Relaxed structures from a DFT study of Ru(CH3C(CH)CHC(CH2)CH3) adsorbed on Ru(10-15)

They can include metastable forms and reference structures, such as a clean host or a free molecule. Learned potentials proposed many of the starting structures, and made any amorphous part.

A slab (C7H10Ru81), relaxed in rev-vdW-DF2 with the first 40 atoms held:
98
Lattice="12.5651 0 0 -1.1695 10.7792 0 0 0 25" pbc="T T F"
Ru 6.883 0.747 6
Ru 6.591 3.442 6
Ru 6.299 6.136 6
Ru 6.006 8.831 6
Ru 0.308 0.034 6.134
Ru 0.016 2.728 6.134
Ru -0.276 5.423 6.134
Ru -0.569 8.118 6.134
Ru 4.544 1.856 6.803
Ru 4.252 4.551 6.803
Ru 3.96 7.246 6.803
Ru 3.667 9.941 6.803
Ru 10.535 1.143 6.937
Ru 10.242 3.838 6.937
Ru 9.95 6.533 6.937
Ru 9.657 9.227 6.937
Ru 2.498 0.271 7.607
Ru 2.205 2.966 7.607
Ru 1.913 5.661 7.607
Ru 1.621 8.355 7.607
Ru 8.196 2.252 7.741
Ru 7.903 4.947 7.741
Ru 7.611 7.642 7.741
Ru 7.318 10.337 7.741
Ru 0.159 1.381 8.411
Ru -0.134 4.075 8.411
Ru -0.426 6.77 8.411
Ru -0.718 9.465 8.411
Ru 6.149 0.667 8.544
Ru 5.857 3.362 8.544
Ru 5.564 6.057 8.544
Ru 5.272 8.752 8.544
Ru 10.385 2.49 9.214
Ru 10.092 5.185 9.214
Ru 9.8 7.88 9.214
Ru 9.508 10.574 9.214
Ru 3.81 1.777 9.348
Ru 3.518 4.471 9.348
Ru 3.225 7.166 9.348
Ru 2.933 9.861 9.348
Ru 8.349 0.907 10.01
Ru 8.05 3.591 10.007
Ru 7.75 6.295 10.011
Ru 7.463 8.998 10.015
Ru 1.77 0.193 10.113
Ru 1.481 2.881 10.119
Ru 1.177 5.582 10.13
Ru 0.887 8.266 10.128
Ru 6.001 2.01 10.804
Ru 5.711 4.714 10.793
Ru 5.418 7.401 10.793
Ru 5.122 10.104 10.803
Ru 11.957 1.304 10.925
Ru 11.683 4.004 10.939
Ru 11.399 6.685 10.924
Ru 11.099 9.382 10.945
Ru 3.637 3.118 11.643
Ru 3.927 0.427 11.652
Ru 9.641 2.413 11.726
Ru 9.355 5.031 11.707
Ru 3.332 5.821 11.65
Ru 9.035 7.875 11.708
Ru 3.048 8.505 11.651
Ru 8.764 10.493 11.734
Ru 1.565 1.524 12.323
Ru 1.299 4.213 12.336
Ru 0.983 6.899 12.344
Ru 0.738 9.638 12.309
Ru 7.555 0.82 12.475
Ru 7.255 3.513 12.485
Ru 6.66 8.913 12.489
Ru 6.962 6.205 12.559
Ru 11.914 2.65 13.095
Ru 5.318 1.934 13.237
Ru 5.023 4.634 13.235
Ru 11.567 5.355 13.16
Ru 4.736 7.33 13.239
Ru 11.19 8.055 13.155
Ru 4.437 10.029 13.235
Ru 11.092 10.702 13.156
Ru 9.137 6.402 13.794
C 10.724 5.362 14.998
C 11.37 10.074 15.182
C 10.329 7.832 15.326
H 1.144 8.57 15.34
C 11.548 8.604 15.254
H 10.528 4.361 15.417
H 9.435 8.45 15.513
H 10.427 10.436 15.631
H -0.331 10.64 15.559
C 10.148 6.43 15.729
H 0.388 6.99 15.669
C 0.282 8.073 15.813
H 0.324 8.291 16.898
H 8.97 5.141 17.018
C 9.321 6.181 16.971
H 8.445 6.848 17.006
H 9.923 6.388 17.872

A slab (C7H10Ru81), relaxed in rev-vdW-DF2 with the first 40 atoms held:
98
Lattice="12.5651 0 0 -1.1695 10.7792 0 0 0 25" pbc="T T F"
Ru 6.883 0.747 6
Ru 6.591 3.442 6
Ru 6.299 6.136 6
Ru 6.006 8.831 6
Ru 0.308 0.034 6.134
Ru 0.016 2.728 6.134
Ru -0.276 5.423 6.134
Ru -0.569 8.118 6.134
Ru 4.544 1.856 6.803
Ru 4.252 4.551 6.803
Ru 3.96 7.246 6.803
Ru 3.667 9.941 6.803
Ru 10.535 1.143 6.937
Ru 10.242 3.838 6.937
Ru 9.95 6.533 6.937
Ru 9.657 9.227 6.937
Ru 2.498 0.271 7.607
Ru 2.205 2.966 7.607
Ru 1.913 5.661 7.607
Ru 1.621 8.355 7.607
Ru 8.196 2.252 7.741
Ru 7.903 4.947 7.741
Ru 7.611 7.642 7.741
Ru 7.318 10.337 7.741
Ru 0.159 1.381 8.411
Ru -0.134 4.075 8.411
Ru -0.426 6.77 8.411
Ru -0.718 9.465 8.411
Ru 6.149 0.667 8.544
Ru 5.857 3.362 8.544
Ru 5.564 6.057 8.544
Ru 5.272 8.752 8.544
Ru 10.385 2.49 9.214
Ru 10.092 5.185 9.214
Ru 9.8 7.88 9.214
Ru 9.508 10.574 9.214
Ru 3.81 1.777 9.348
Ru 3.518 4.471 9.348
Ru 3.225 7.166 9.348
Ru 2.933 9.861 9.348
Ru 8.343 0.901 10.014
Ru 8.043 3.599 10.02
Ru 7.755 6.296 10.011
Ru 7.469 8.99 10.009
Ru 1.77 0.19 10.122
Ru 1.472 2.881 10.13
Ru 1.176 5.577 10.129
Ru 0.893 8.275 10.115
Ru 6.008 2.016 10.792
Ru 5.715 4.71 10.794
Ru 5.415 7.409 10.799
Ru 5.123 10.094 10.8
Ru 11.695 3.986 10.94
Ru 11.397 6.698 10.932
Ru 11.977 1.302 10.969
Ru 11.088 9.394 10.951
Ru 3.922 0.423 11.644
Ru 3.63 3.118 11.647
Ru 3.336 5.814 11.646
Ru 3.051 8.514 11.648
Ru 9.631 2.337 11.743
Ru 9.342 5.177 11.73
Ru 9.035 7.792 11.706
Ru 8.743 10.493 11.72
Ru 1.598 1.514 12.337
Ru 1.313 4.225 12.325
Ru 1.045 6.938 12.317
Ru 0.711 9.618 12.318
Ru 7.539 0.81 12.485
Ru 6.953 6.215 12.486
Ru 6.669 8.903 12.476
Ru 7.212 3.509 12.56
Ru 11.798 2.649 13.141
Ru 11.604 5.332 13.136
Ru 11.329 8.058 13.146
Ru 11.03 10.743 13.129
Ru 5.306 1.937 13.236
Ru 5.01 4.641 13.238
Ru 4.724 7.335 13.233
Ru 4.432 10.021 13.236
Ru 9.518 3.803 13.755
C 11.17 4.14 14.924
C 10.604 9.046 14.973
H 9.988 6.531 15.079
C 11.078 6.628 15.143
H 9.531 8.845 15.05
H 11.731 3.235 15.303
C 11.558 7.997 15.289
H 10.879 10.064 15.331
C 11.792 5.375 15.352
H 1.172 7.847 15.445
H 1.357 5.81 15.525
H 0.505 9.463 15.698
C 0.326 8.393 15.879
C 0.555 5.297 16.074
H 0.862 4.247 16.179
H 0.33 8.224 16.97
H 0.487 5.744 17.078

A slab (C7H10Ru81), relaxed in rev-vdW-DF2 with the first 40 atoms held:
98
Lattice="12.5651 0 0 -1.1695 10.7792 0 0 0 25" pbc="T T F"
Ru 6.883 0.747 6
Ru 6.591 3.442 6
Ru 6.299 6.136 6
Ru 6.006 8.831 6
Ru 0.308 0.034 6.134
Ru 0.016 2.728 6.134
Ru -0.276 5.423 6.134
Ru -0.569 8.118 6.134
Ru 4.544 1.856 6.803
Ru 4.252 4.551 6.803
Ru 3.96 7.246 6.803
Ru 3.667 9.941 6.803
Ru 10.535 1.143 6.937
Ru 10.242 3.838 6.937
Ru 9.95 6.533 6.937
Ru 9.657 9.227 6.937
Ru 2.498 0.271 7.607
Ru 2.205 2.966 7.607
Ru 1.913 5.661 7.607
Ru 1.621 8.355 7.607
Ru 8.196 2.252 7.741
Ru 7.903 4.947 7.741
Ru 7.611 7.642 7.741
Ru 7.318 10.337 7.741
Ru 0.159 1.381 8.411
Ru -0.134 4.075 8.411
Ru -0.426 6.77 8.411
Ru -0.718 9.465 8.411
Ru 6.149 0.667 8.544
Ru 5.857 3.362 8.544
Ru 5.564 6.057 8.544
Ru 5.272 8.752 8.544
Ru 10.385 2.49 9.214
Ru 10.092 5.185 9.214
Ru 9.8 7.88 9.214
Ru 9.508 10.574 9.214
Ru 3.81 1.777 9.348
Ru 3.518 4.471 9.348
Ru 3.225 7.166 9.348
Ru 2.933 9.861 9.348
Ru 8.351 0.907 10.008
Ru 8.05 3.591 10.007
Ru 7.753 6.296 10.013
Ru 7.466 8.991 10.017
Ru 1.772 0.193 10.114
Ru 1.48 2.882 10.12
Ru 1.175 5.584 10.133
Ru 0.882 8.267 10.125
Ru 6.003 2.01 10.804
Ru 5.708 4.714 10.793
Ru 5.419 7.401 10.791
Ru 5.123 10.101 10.803
Ru 11.967 1.298 10.936
Ru 11.39 6.683 10.934
Ru 11.092 9.394 10.94
Ru 11.684 4.005 10.963
Ru 3.645 3.122 11.64
Ru 3.337 5.819 11.649
Ru 3.925 0.427 11.653
Ru 9.635 2.405 11.725
Ru 9.356 5.033 11.693
Ru 9.054 7.864 11.716
Ru 3.049 8.504 11.651
Ru 8.754 10.492 11.728
Ru 1.567 1.523 12.328
Ru 1.297 4.22 12.341
Ru 0.741 9.621 12.312
Ru 0.968 6.914 12.352
Ru 7.555 0.818 12.472
Ru 7.258 3.514 12.481
Ru 6.672 8.906 12.486
Ru 6.975 6.209 12.564
Ru 11.925 2.631 13.096
Ru 11.073 10.733 13.134
Ru 5.319 1.932 13.236
Ru 5.028 4.635 13.235
Ru 11.581 5.327 13.152
Ru 4.739 7.329 13.238
Ru 11.196 8.04 13.178
Ru 4.436 10.029 13.234
Ru 9.091 6.376 13.863
C 10.452 4.968 14.811
H 10.127 3.924 14.946
C 11.093 9.451 15.023
C 11.307 8.034 15.315
H 10.09 9.83 15.283
H -0.644 10.107 15.343
H 0.906 8.121 15.443
C 10.091 7.282 15.647
C 9.939 5.862 15.805
H 0.22 6.511 15.777
C 0.062 7.59 15.909
H 9.302 7.879 16.131
H 8.576 4.384 16.622
C 9.045 5.337 16.904
H 0.068 7.809 16.994
H 8.252 6.059 17.151
H 9.638 5.172 17.819

A slab (C7H10Ru81), relaxed in rev-vdW-DF2 with the first 40 atoms held:
98
Lattice="12.5651 0 0 -1.1695 10.7792 0 0 0 25" pbc="T T F"
Ru 6.883 0.747 6
Ru 6.591 3.442 6
Ru 6.299 6.136 6
Ru 6.006 8.831 6
Ru 0.308 0.034 6.134
Ru 0.016 2.728 6.134
Ru -0.276 5.423 6.134
Ru -0.569 8.118 6.134
Ru 4.544 1.856 6.803
Ru 4.252 4.551 6.803
Ru 3.96 7.246 6.803
Ru 3.667 9.941 6.803
Ru 10.535 1.143 6.937
Ru 10.242 3.838 6.937
Ru 9.95 6.533 6.937
Ru 9.657 9.227 6.937
Ru 2.498 0.271 7.607
Ru 2.205 2.966 7.607
Ru 1.913 5.661 7.607
Ru 1.621 8.355 7.607
Ru 8.196 2.252 7.741
Ru 7.903 4.947 7.741
Ru 7.611 7.642 7.741
Ru 7.318 10.337 7.741
Ru 0.159 1.381 8.411
Ru -0.134 4.075 8.411
Ru -0.426 6.77 8.411
Ru -0.718 9.465 8.411
Ru 6.149 0.667 8.544
Ru 5.857 3.362 8.544
Ru 5.564 6.057 8.544
Ru 5.272 8.752 8.544
Ru 10.385 2.49 9.214
Ru 10.092 5.185 9.214
Ru 9.8 7.88 9.214
Ru 9.508 10.574 9.214
Ru 3.81 1.777 9.348
Ru 3.518 4.471 9.348
Ru 3.225 7.166 9.348
Ru 2.933 9.861 9.348
Ru 8.349 0.903 10.007
Ru 8.052 3.597 10.012
Ru 7.75 6.292 10.009
Ru 7.461 8.995 10.007
Ru 1.77 0.191 10.12
Ru 1.48 2.888 10.121
Ru 1.177 5.586 10.128
Ru 0.888 8.273 10.127
Ru 6.003 2.009 10.803
Ru 5.71 4.714 10.791
Ru 5.418 7.4 10.791
Ru 5.125 10.104 10.801
Ru 11.963 1.3 10.943
Ru 11.41 6.691 10.944
Ru 11.093 9.371 10.945
Ru 11.672 4 10.953
Ru 3.93 0.426 11.648
Ru 3.643 3.12 11.643
Ru 3.342 5.812 11.646
Ru 9.621 2.404 11.728
Ru 9.332 5.044 11.721
Ru 9.03 7.849 11.694
Ru 3.048 8.509 11.652
Ru 8.748 10.487 11.734
Ru 1.563 1.531 12.325
Ru 1.302 4.21 12.324
Ru 1.034 6.941 12.33
Ru 0.712 9.635 12.326
Ru 7.555 0.82 12.473
Ru 7.248 3.507 12.479
Ru 6.68 8.899 12.483
Ru 6.978 6.213 12.579
Ru 11.913 2.628 13.089
Ru 11.023 10.749 13.082
Ru 5.314 1.931 13.237
Ru 5.026 4.636 13.234
Ru 11.566 5.321 13.168
Ru 4.732 7.328 13.236
Ru 11.244 8.037 13.157
Ru 4.438 10.026 13.234
Ru 9.067 6.516 13.905
C 10.141 4.994 14.723
H 9.594 4.047 14.826
C 10.363 7.997 15.147
C -0.361 6.277 15.253
C -0.805 7.67 15.277
C 11.407 5.093 15.373
H 1.172 8.55 15.45
H 10.032 8.998 15.444
H 0.698 6.146 15.505
H 9.63 7.224 15.589
H 11.573 2.954 15.724
H -0.159 9.698 15.715
C 0.165 8.66 15.883
H 0.517 3.874 16.019
C 11.986 3.906 16.107
H 0.241 8.493 16.973
H 11.732 3.962 17.18

A slab (C7H10Ru81), relaxed in rev-vdW-DF2 with the first 40 atoms held:
98
Lattice="12.5651 0 0 -1.1695 10.7792 0 0 0 25" pbc="T T F"
Ru 6.883 0.747 6
Ru 6.591 3.442 6
Ru 6.299 6.136 6
Ru 6.006 8.831 6
Ru 0.308 0.034 6.134
Ru 0.016 2.728 6.134
Ru -0.276 5.423 6.134
Ru -0.569 8.118 6.134
Ru 4.544 1.856 6.803
Ru 4.252 4.551 6.803
Ru 3.96 7.246 6.803
Ru 3.667 9.941 6.803
Ru 10.535 1.143 6.937
Ru 10.242 3.838 6.937
Ru 9.95 6.533 6.937
Ru 9.657 9.227 6.937
Ru 2.498 0.271 7.607
Ru 2.205 2.966 7.607
Ru 1.913 5.661 7.607
Ru 1.621 8.355 7.607
Ru 8.196 2.252 7.741
Ru 7.903 4.947 7.741
Ru 7.611 7.642 7.741
Ru 7.318 10.337 7.741
Ru 0.159 1.381 8.411
Ru -0.134 4.075 8.411
Ru -0.426 6.77 8.411
Ru -0.718 9.465 8.411
Ru 6.149 0.667 8.544
Ru 5.857 3.362 8.544
Ru 5.564 6.057 8.544
Ru 5.272 8.752 8.544
Ru 10.385 2.49 9.214
Ru 10.092 5.185 9.214
Ru 9.8 7.88 9.214
Ru 9.508 10.574 9.214
Ru 3.81 1.777 9.348
Ru 3.518 4.471 9.348
Ru 3.225 7.166 9.348
Ru 2.933 9.861 9.348
Ru 8.348 0.903 10.008
Ru 8.044 3.591 10.005
Ru 7.749 6.294 10.007
Ru 7.47 8.995 10.013
Ru 1.77 0.195 10.118
Ru 1.479 2.89 10.126
Ru 1.178 5.585 10.13
Ru 0.887 8.278 10.124
Ru 6.005 2.01 10.804
Ru 5.707 4.711 10.789
Ru 5.426 7.398 10.799
Ru 5.123 10.102 10.801
Ru 11.681 3.998 10.944
Ru 11.399 6.691 10.926
Ru 11.109 9.38 10.948
Ru 11.97 1.298 10.95
Ru 3.638 3.121 11.645
Ru 3.342 5.815 11.647
Ru 3.928 0.427 11.652
Ru 9.627 2.413 11.727
Ru 9.342 5.034 11.693
Ru 9.048 7.852 11.712
Ru 3.049 8.507 11.651
Ru 8.752 10.493 11.732
Ru 1.565 1.535 12.33
Ru 1.296 4.224 12.333
Ru 1.003 6.936 12.329
Ru 0.74 9.64 12.321
Ru 7.555 0.817 12.474
Ru 7.253 3.512 12.478
Ru 6.68 8.903 12.486
Ru 6.974 6.212 12.563
Ru 11.894 2.665 13.096
Ru 11.533 5.367 13.14
Ru 11.024 10.749 13.111
Ru 5.315 1.932 13.236
Ru 5.029 4.634 13.236
Ru 4.734 7.329 13.237
Ru 11.263 8.054 13.164
Ru 4.442 10.025 13.236
Ru 9.093 6.633 13.894
C 10.464 5.485 14.917
H 10.174 10.448 15.015
C 11.718 6.04 15.312
C -0.687 7.505 15.265
H 10.083 4.551 15.356
C 10.74 8.356 15.368
H -0.615 10.179 15.426
H 0.305 7.912 15.488
C 9.404 7.774 15.638
H 8.601 8.526 15.646
C 10.918 9.832 15.611
H 1.194 5.513 15.821
H 0.029 4.185 16.018
C 0.165 5.27 16.129
H 9.37 7.138 16.538
H 10.653 10.107 16.649
H 0.065 5.53 17.199
